Relaxed surfaces of SiGeC2 (P-4m2)

Miller indices refer to the conventional cell with roughly a = 3.2 Å, c = 4.5 Å. A slab's termination, or an adsorbate's site, needn't be the most stable one. Unless it was free, the lattice is the bulk crystal's, which may come from another functional.

A (001) slab (16 C, 8 Ge and 8 Si atoms), relaxed in r2SCAN+rVV10 with the first 16 atoms held:
32
Lattice="3.1521 0 0 0 6.3041 0 0 0 30.5238" pbc="T T F"
Ge 1.576 1.576 11.399
Ge 1.576 4.728 11.399
C 0 1.576 12.573
C 0 4.728 12.573
Si 0 0 13.624
Si 0 3.152 13.624
C 1.576 0 14.675
C 1.576 3.152 14.675
Ge 1.576 1.576 15.849
Ge 1.576 4.728 15.849
C 0 1.576 17.022
C 0 4.728 17.022
Si 0 0 18.073
Si 0 3.152 18.073
C 1.576 0 19.125
C 1.576 3.152 19.125
Ge 1.576 4.809 6.874
Ge 1.576 1.916 6.973
C 0 1.58 8.129
C 0 4.724 8.132
Si 0 3.181 9.186
Si 0 6.3 9.162
C 1.576 0.001 10.226
C 1.576 3.149 10.237
Ge 1.576 1.576 20.214
Ge 1.576 4.728 20.393
C 0 1.576 21.292
C 0 4.729 21.71
Si 0 0.183 22.582
Si 0 2.971 22.581
C 1.576 0.886 23.352
C 1.576 2.268 23.351

A (110) slab (28 C, 14 Ge and 14 Si atoms), relaxed in r2SCAN+rVV10:
56
Lattice="4.4577 0 0 0 8.8985 0 0 0 29.5019" pbc="T T F"
C 4.03 6.143 7.253
C 0.428 7.205 7.253
Ge 2.229 2.225 7.889
Ge 2.229 6.674 8.004
Si 0.164 4.462 8.106
Si 4.294 8.886 8.106
C 1.094 1.028 9.105
C 3.364 3.422 9.105
C 1.242 5.471 9.246
C 3.216 7.876 9.246
Ge 0 2.225 10.232
Si 2.16 0.032 10.318
Si 2.298 4.418 10.318
Ge 0 6.674 10.288
C 3.326 1.074 11.393
C 1.132 3.375 11.393
C 3.38 5.492 11.424
C 1.078 7.856 11.424
Si 4.429 0.012 12.524
Ge 2.229 2.225 12.529
Si 0.028 4.437 12.524
Ge 2.229 6.674 12.514
C 1.103 1.053 13.637
C 3.355 3.397 13.637
C 1.13 5.496 13.637
C 3.327 7.852 13.637
Ge 0 6.674 14.741
Si 2.211 0 14.751
Ge 0 2.225 14.761
Si 2.247 4.449 14.751
C 3.327 1.047 15.865
C 1.13 3.402 15.865
C 3.355 5.502 15.865
C 1.103 7.846 15.865
Ge 2.229 2.225 16.988
Si 0.028 4.461 16.978
Ge 2.229 6.674 16.973
Si 4.429 8.887 16.978
C 1.078 1.042 18.078
C 3.38 3.407 18.078
C 1.132 5.523 18.109
C 3.326 7.824 18.109
Ge 0 2.225 19.214
Si 2.298 4.481 19.184
Si 2.16 8.867 19.184
Ge 0 6.674 19.27
C 3.216 1.022 20.256
C 1.242 3.427 20.256
C 3.364 5.477 20.397
C 1.094 7.871 20.397
Si 4.294 0.013 21.396
Si 0.164 4.436 21.396
Ge 2.229 2.225 21.498
Ge 2.229 6.674 21.613
C 0.428 1.694 22.249
C 4.03 2.755 22.249

A (100) slab (10 C, 5 Ge and 5 Si atoms), relaxed in r2SCAN+rVV10 with the first 8 atoms held:
20
Lattice="3.1521 0 0 0 4.4493 0 0 0 28.0843" pbc="T T F"
Si 0 0 11.678
C 1.576 1.051 11.678
Ge 1.576 2.225 13.254
C 0 3.398 13.254
Si 0 0 14.83
C 1.576 1.051 14.83
Ge 1.576 2.225 16.406
C 0 3.398 16.406
C 0 3.382 6.974
Ge 1.576 2.42 7.167
C 1.576 1.02 8.503
Si 0 4.445 8.481
Ge 1.576 2.237 10.111
C 0 3.41 10.107
Si 0 0.011 17.968
C 1.576 1.063 17.99
Ge 1.576 2.235 19.615
C 0 3.377 19.562
Si 0 0.222 20.891
C 1.576 1.015 21.155

A (103) slab (32 C, 16 Ge and 16 Si atoms), relaxed in r2SCAN+rVV10 with the first 24 atoms held:
64
Lattice="6.3041 0 0 0 10.4506 0 0 0 24.5254" pbc="T T F"
C 1.576 7.088 10.866
C 4.728 7.088 10.866
C 0 1.915 10.976
C 3.152 1.915 10.976
Si 0 3.788 11.256
Si 3.152 3.788 11.256
Ge 1.576 9.014 11.256
Ge 4.728 9.014 11.256
C 1.576 4.236 12.208
C 4.728 4.236 12.208
C 0 9.513 12.318
C 3.152 9.513 12.318
Si 0 0.936 12.598
Si 3.152 0.936 12.598
Ge 1.576 6.162 12.598
Ge 4.728 6.162 12.598
C 1.576 1.384 13.55
C 4.728 1.384 13.55
C 0 6.661 13.66
C 3.152 6.661 13.66
Ge 1.576 3.31 13.94
Ge 4.728 3.31 13.94
Si 0 8.535 13.94
Si 3.152 8.535 13.94
Ge 4.728 6.835 7.108
C 0.843 0.116 7.193
C 2.309 0.116 7.193
Si 0.103 1.764 7.418
Si 3.049 1.764 7.418
Ge 1.576 6.732 7.504
C 4.728 2.355 8.01
C 1.576 2.652 8.05
C 3.165 7.547 8.26
C 6.291 7.547 8.26
Ge 4.728 4.441 8.448
Si 0.078 9.417 8.511
Si 3.074 9.417 8.511
Ge 1.576 4.483 8.604
C 4.728 9.934 9.374
C 1.576 9.906 9.587
C 3.184 4.768 9.658
C 6.272 4.768 9.658
Ge 1.576 1.407 9.926
Ge 4.728 1.401 9.882
Si 3.168 6.632 9.928
Si 6.288 6.632 9.928
C 0 3.847 14.836
C 3.152 3.847 14.836
C 1.576 8.98 14.955
C 4.728 8.976 14.961
Si -0.001 5.652 15.274
Si 3.153 5.652 15.274
Ge 1.576 0.617 15.449
Ge 4.728 0.615 15.45
C 0.001 1.347 16.328
C 3.152 1.347 16.328
C 1.576 5.524 16.307
C 4.728 5.522 16.309
Si 0 3.194 16.608
Si 3.152 3.194 16.608
Ge 1.576 8.049 16.735
Ge 4.728 8.052 16.738
C 1.576 4.25 16.932
C 4.728 4.248 16.933
